Relaxed structures from a DFT study of these cases:
- off-center O on Ir's site in Ir (Fm-3m)
- interstitial O in Ir (Fm-3m)

They can include metastable forms and reference structures, such as a clean host or a free molecule. Learned potentials proposed many of the starting structures, and made any amorphous part.

A periodic cell (216 Ir and 1 O atoms), relaxed in r2SCAN:
217
Lattice="0 11.5368 11.5368 11.5368 0 11.5368 11.5368 11.5368 0" pbc="T T T"
Ir 3.889 3.889 -0.001
Ir 9.571 9.571 -0.001
O 0.961 0.961 0.961
Ir 5.775 3.851 1.923
Ir 3.851 5.775 1.923
Ir 7.691 5.769 1.923
Ir 5.769 7.691 1.923
Ir 9.609 7.685 1.923
Ir 7.685 9.609 1.923
Ir 3.843 3.843 3.843
Ir 7.689 3.845 3.845
Ir 5.768 5.768 3.848
Ir 9.614 5.77 3.845
Ir 3.845 7.689 3.845
Ir 7.691 7.691 3.848
Ir 5.77 9.614 3.845
Ir 9.616 9.616 3.843
Ir 11.538 11.538 3.849
Ir 13.458 13.458 3.849
Ir 3.889 -0.001 3.889
Ir 5.775 1.923 3.851
Ir -0.001 3.889 3.889
Ir 1.923 5.775 3.851
Ir 11.537 7.685 3.851
Ir 13.461 9.571 3.889
Ir 7.685 11.537 3.851
Ir 9.571 13.461 3.889
Ir 3.851 1.923 5.775
Ir 7.691 1.923 5.769
Ir 5.768 3.848 5.768
Ir 9.614 3.845 5.77
Ir 1.923 3.851 5.775
Ir 3.848 5.768 5.768
Ir 7.692 5.768 5.768
Ir 11.536 5.769 5.769
Ir 1.923 7.691 5.769
Ir 5.768 7.692 5.768
Ir 9.612 7.691 5.768
Ir 3.845 9.614 5.77
Ir 7.691 9.612 5.768
Ir 11.537 9.609 5.775
Ir 15.387 9.61 5.778
Ir 5.769 11.536 5.769
Ir 9.609 11.537 5.775
Ir 13.458 11.538 5.775
Ir 11.538 13.458 5.775
Ir 9.61 15.387 5.778
Ir 5.769 1.923 7.691
Ir 9.609 1.923 7.685
Ir 3.845 3.845 7.689
Ir 7.691 3.848 7.691
Ir 11.537 3.851 7.685
Ir 1.923 5.769 7.691
Ir 5.768 5.768 7.692
Ir 9.612 5.768 7.691
Ir 3.848 7.691 7.691
Ir 7.692 7.692 7.692
Ir 11.536 7.691 7.691
Ir 15.382 7.691 7.691
Ir 1.923 9.609 7.685
Ir 5.768 9.612 7.691
Ir 9.614 9.614 7.689
Ir 13.46 9.615 7.695
Ir 17.305 9.615 7.691
Ir 3.851 11.537 7.685
Ir 7.691 11.536 7.691
Ir 11.535 11.535 7.695
Ir 15.382 11.536 7.695
Ir 9.615 13.46 7.695
Ir 13.461 13.461 7.695
Ir 7.691 15.382 7.691
Ir 11.536 15.382 7.695
Ir 9.615 17.305 7.691
Ir 9.571 -0.001 9.571
Ir 7.685 1.923 9.609
Ir 5.77 3.845 9.614
Ir 9.616 3.843 9.616
Ir 13.461 3.889 9.571
Ir 3.845 5.77 9.614
Ir 7.691 5.768 9.612
Ir 11.537 5.775 9.609
Ir 15.387 5.778 9.61
Ir 1.923 7.685 9.609
Ir 5.768 7.691 9.612
Ir 9.614 7.689 9.614
Ir 13.46 7.695 9.615
Ir 17.305 7.691 9.615
Ir -0.001 9.571 9.571
Ir 3.843 9.616 9.616
Ir 7.689 9.614 9.614
Ir 11.536 9.614 9.614
Ir 15.382 9.615 9.615
Ir 19.219 9.61 9.61
Ir 5.775 11.537 9.609
Ir 9.614 11.536 9.614
Ir 13.459 11.537 9.615
Ir 17.302 11.536 9.615
Ir 3.889 13.461 9.571
Ir 7.695 13.46 9.615
Ir 11.537 13.459 9.615
Ir 15.382 13.46 9.614
Ir 5.778 15.387 9.61
Ir 9.615 15.382 9.615
Ir 13.46 15.382 9.614
Ir 7.691 17.305 9.615
Ir 11.536 17.302 9.615
Ir 9.61 19.219 9.61
Ir 11.538 3.849 11.538
Ir 7.685 3.851 11.537
Ir 5.769 5.769 11.536
Ir 9.609 5.775 11.537
Ir 13.458 5.775 11.538
Ir 3.851 7.685 11.537
Ir 7.691 7.691 11.536
Ir 11.535 7.695 11.535
Ir 15.382 7.695 11.536
Ir 5.775 9.609 11.537
Ir 9.614 9.614 11.536
Ir 13.459 9.615 11.537
Ir 17.302 9.615 11.536
Ir 3.849 11.538 11.538
Ir 7.695 11.535 11.535
Ir 11.537 11.537 11.537
Ir 15.382 11.537 11.537
Ir 19.221 11.538 11.538
Ir 5.775 13.458 11.538
Ir 9.615 13.459 11.537
Ir 13.459 13.459 11.537
Ir 17.301 13.461 11.535
Ir 21.147 13.458 11.538
Ir 7.695 15.382 11.536
Ir 11.537 15.382 11.537
Ir 15.382 15.382 11.536
Ir 9.615 17.302 11.536
Ir 13.461 17.301 11.535
Ir 11.538 19.221 11.538
Ir 13.458 21.147 11.538
Ir 13.458 3.849 13.458
Ir 9.571 3.889 13.461
Ir 11.538 5.775 13.458
Ir 9.615 7.695 13.46
Ir 13.461 7.695 13.461
Ir 3.889 9.571 13.461
Ir 7.695 9.615 13.46
Ir 11.537 9.615 13.459
Ir 15.382 9.614 13.46
Ir 5.775 11.538 13.458
Ir 9.615 11.537 13.459
Ir 13.459 11.537 13.459
Ir 17.301 11.535 13.461
Ir 21.147 11.538 13.458
Ir 3.849 13.458 13.458
Ir 7.695 13.461 13.461
Ir 11.537 13.459 13.459
Ir 15.382 13.459 13.459
Ir 19.221 13.458 13.458
Ir 9.614 15.382 13.46
Ir 13.459 15.382 13.459
Ir 17.302 15.382 13.46
Ir 11.535 17.301 13.461
Ir 15.382 17.302 13.46
Ir 19.222 17.312 13.462
Ir 13.458 19.221 13.458
Ir 17.312 19.222 13.462
Ir 11.538 21.147 13.458
Ir 22.914 13.619 13.619
Ir 13.619 22.914 13.619
Ir 9.61 5.778 15.387
Ir 7.691 7.691 15.382
Ir 11.536 7.695 15.382
Ir 5.778 9.61 15.387
Ir 9.615 9.615 15.382
Ir 13.46 9.614 15.382
Ir 7.695 11.536 15.382
Ir 11.537 11.537 15.382
Ir 15.382 11.536 15.382
Ir 9.614 13.46 15.382
Ir 13.459 13.459 15.382
Ir 17.302 13.46 15.382
Ir 11.536 15.382 15.382
Ir 15.382 15.382 15.382
Ir 19.219 15.387 15.387
Ir 13.46 17.302 15.382
Ir 17.305 17.305 15.382
Ir 15.387 19.219 15.387
Ir 9.615 7.691 17.305
Ir 7.691 9.615 17.305
Ir 11.536 9.615 17.302
Ir 9.615 11.536 17.302
Ir 13.461 11.535 17.301
Ir 11.535 13.461 17.301
Ir 15.382 13.46 17.302
Ir 19.222 13.462 17.312
Ir 13.46 15.382 17.302
Ir 17.305 15.382 17.305
Ir 15.382 17.305 17.305
Ir 19.226 17.307 17.307
Ir 23.071 17.312 17.312
Ir 13.462 19.222 17.312
Ir 17.307 19.226 17.307
Ir 17.312 23.071 17.312
Ir 9.61 9.61 19.219
Ir 11.538 11.538 19.221
Ir 13.458 13.458 19.221
Ir 17.312 13.462 19.222
Ir 15.387 15.387 19.219
Ir 13.462 17.312 19.222
Ir 17.307 17.307 19.226
Ir 19.226 19.226 19.226
Ir 23.071 19.222 19.222
Ir 19.222 23.071 19.222
Ir 13.458 11.538 21.147
Ir 11.538 13.458 21.147
Ir 13.619 13.619 22.914
Ir 22.914 22.914 22.914
Ir 17.312 17.312 23.071
Ir 19.222 19.222 23.071

A periodic cell (215 Ir and 1 O atoms), relaxed in r2SCAN:
216
Lattice="0 11.5368 11.5368 11.5368 0 11.5368 11.5368 11.5368 0" pbc="T T T"
Ir 3.849 3.849 -0.001
Ir 5.785 5.785 0
Ir 7.7 7.7 0.003
Ir 9.644 9.644 0.005
O 0.69 0.69 0.69
Ir 3.842 1.922 1.922
Ir 1.922 3.842 1.922
Ir 7.688 5.763 1.925
Ir 5.763 7.688 1.925
Ir 9.614 7.692 1.924
Ir 7.692 9.614 1.924
Ir 3.849 -0.001 3.849
Ir 1.922 1.922 3.842
Ir -0.001 3.849 3.849
Ir 3.84 3.84 3.84
Ir 7.688 3.844 3.844
Ir 5.765 5.765 3.844
Ir 9.612 5.765 3.847
Ir 3.844 7.688 3.844
Ir 7.69 7.69 3.842
Ir 5.765 9.612 3.847
Ir 9.609 9.609 3.844
Ir 11.524 11.524 3.834
Ir 11.537 7.683 3.852
Ir 13.461 9.601 3.859
Ir 7.683 11.537 3.852
Ir 9.601 13.461 3.859
Ir 5.785 0 5.785
Ir 7.688 1.925 5.763
Ir 5.765 3.844 5.765
Ir 9.612 3.847 5.765
Ir 0 5.785 5.785
Ir 3.844 5.765 5.765
Ir 7.688 5.766 5.766
Ir 11.539 5.769 5.769
Ir 1.925 7.688 5.763
Ir 5.766 7.688 5.766
Ir 9.609 7.688 5.77
Ir 13.463 7.693 5.769
Ir 3.847 9.612 5.765
Ir 7.688 9.609 5.77
Ir 11.535 9.609 5.77
Ir 15.388 9.614 5.775
Ir 5.769 11.539 5.769
Ir 9.609 11.535 5.77
Ir 13.456 11.536 5.767
Ir 7.693 13.463 5.769
Ir 11.536 13.456 5.767
Ir 15.381 13.453 5.765
Ir 9.614 15.388 5.775
Ir 13.453 15.381 5.765
Ir 7.7 0.003 7.7
Ir 5.763 1.925 7.688
Ir 9.614 1.924 7.692
Ir 3.844 3.844 7.688
Ir 7.69 3.842 7.69
Ir 11.537 3.852 7.683
Ir 1.925 5.763 7.688
Ir 5.766 5.766 7.688
Ir 9.609 5.77 7.688
Ir 13.463 5.769 7.693
Ir 0.003 7.7 7.7
Ir 3.842 7.69 7.69
Ir 7.69 7.69 7.69
Ir 11.537 7.692 7.692
Ir 15.383 7.691 7.691
Ir 1.924 9.614 7.692
Ir 5.77 9.609 7.688
Ir 9.614 9.614 7.69
Ir 13.46 9.614 7.692
Ir 17.307 9.614 7.692
Ir 3.852 11.537 7.683
Ir 7.692 11.537 7.692
Ir 11.536 11.536 7.691
Ir 15.381 11.536 7.693
Ir 5.769 13.463 7.693
Ir 9.614 13.46 7.692
Ir 13.459 13.459 7.691
Ir 7.691 15.383 7.691
Ir 11.536 15.381 7.693
Ir 9.614 17.307 7.692
Ir 9.644 0.005 9.644
Ir 7.692 1.924 9.614
Ir 5.765 3.847 9.612
Ir 9.609 3.844 9.609
Ir 13.461 3.859 9.601
Ir 3.847 5.765 9.612
Ir 7.688 5.77 9.609
Ir 11.535 5.77 9.609
Ir 15.388 5.775 9.614
Ir 1.924 7.692 9.614
Ir 5.77 7.688 9.609
Ir 9.614 7.69 9.614
Ir 13.46 7.692 9.614
Ir 17.307 7.692 9.614
Ir 0.005 9.644 9.644
Ir 3.844 9.609 9.609
Ir 7.69 9.614 9.614
Ir 11.536 9.614 9.614
Ir 15.385 9.615 9.615
Ir 19.237 9.618 9.618
Ir 5.77 11.535 9.609
Ir 9.614 11.536 9.614
Ir 13.459 11.536 9.614
Ir 17.309 11.538 9.614
Ir 3.859 13.461 9.601
Ir 7.692 13.46 9.614
Ir 11.536 13.459 9.614
Ir 15.382 13.459 9.614
Ir 5.775 15.388 9.614
Ir 9.615 15.385 9.615
Ir 13.459 15.382 9.614
Ir 7.692 17.307 9.614
Ir 11.538 17.309 9.614
Ir 9.618 19.237 9.618
Ir 11.524 3.834 11.524
Ir 7.683 3.852 11.537
Ir 5.769 5.769 11.539
Ir 9.609 5.77 11.535
Ir 13.456 5.767 11.536
Ir 3.852 7.683 11.537
Ir 7.692 7.692 11.537
Ir 11.536 7.691 11.536
Ir 15.381 7.693 11.536
Ir 5.77 9.609 11.535
Ir 9.614 9.614 11.536
Ir 13.459 9.614 11.536
Ir 17.309 9.614 11.538
Ir 3.834 11.524 11.524
Ir 7.691 11.536 11.536
Ir 11.537 11.537 11.537
Ir 15.383 11.537 11.537
Ir 19.252 11.535 11.535
Ir 5.767 13.456 11.536
Ir 9.614 13.459 11.536
Ir 13.459 13.459 11.536
Ir 17.306 13.459 11.536
Ir 21.135 13.455 11.524
Ir 7.693 15.381 11.536
Ir 11.537 15.383 11.537
Ir 15.381 15.381 11.538
Ir 9.614 17.309 11.538
Ir 13.459 17.306 11.536
Ir 11.535 19.252 11.535
Ir 13.455 21.135 11.524
Ir 9.601 3.859 13.461
Ir 7.693 5.769 13.463
Ir 11.536 5.767 13.456
Ir 15.381 5.765 13.453
Ir 5.769 7.693 13.463
Ir 9.614 7.692 13.46
Ir 13.459 7.691 13.459
Ir 3.859 9.601 13.461
Ir 7.692 9.614 13.46
Ir 11.536 9.614 13.459
Ir 15.382 9.614 13.459
Ir 5.767 11.536 13.456
Ir 9.614 11.536 13.459
Ir 13.459 11.536 13.459
Ir 17.306 11.536 13.459
Ir 21.135 11.524 13.455
Ir 7.691 13.459 13.459
Ir 11.536 13.459 13.459
Ir 15.382 13.459 13.459
Ir 19.226 13.461 13.461
Ir 22.951 13.504 13.504
Ir 5.765 15.381 13.453
Ir 9.614 15.382 13.459
Ir 13.459 15.382 13.459
Ir 17.302 15.383 13.461
Ir 11.536 17.306 13.459
Ir 15.383 17.302 13.461
Ir 13.461 19.226 13.461
Ir 11.524 21.135 13.455
Ir 13.504 22.951 13.504
Ir 9.614 5.775 15.388
Ir 13.453 5.765 15.381
Ir 7.691 7.691 15.383
Ir 11.536 7.693 15.381
Ir 5.775 9.614 15.388
Ir 9.615 9.615 15.385
Ir 13.459 9.614 15.382
Ir 7.693 11.536 15.381
Ir 11.537 11.537 15.383
Ir 15.381 11.538 15.381
Ir 5.765 13.453 15.381
Ir 9.614 13.459 15.382
Ir 13.459 13.459 15.382
Ir 17.302 13.461 15.383
Ir 11.538 15.381 15.381
Ir 15.383 15.383 15.383
Ir 19.224 15.385 15.385
Ir 13.461 17.302 15.383
Ir 17.306 17.306 15.383
Ir 15.385 19.224 15.385
Ir 9.614 7.692 17.307
Ir 7.692 9.614 17.307
Ir 11.538 9.614 17.309
Ir 9.614 11.538 17.309
Ir 13.459 11.536 17.306
Ir 11.536 13.459 17.306
Ir 15.383 13.461 17.302
Ir 13.461 15.383 17.302
Ir 17.306 15.383 17.306
Ir 15.383 17.306 17.306
Ir 19.228 17.308 17.308
Ir 17.308 19.228 17.308
Ir 9.618 9.618 19.237
Ir 13.461 13.461 19.226
Ir 15.385 15.385 19.224
Ir 17.308 17.308 19.228
Ir 19.234 19.234 19.234
Ir 11.535 11.535 19.252
Ir 13.455 11.524 21.135
Ir 11.524 13.455 21.135
Ir 13.504 13.504 22.951
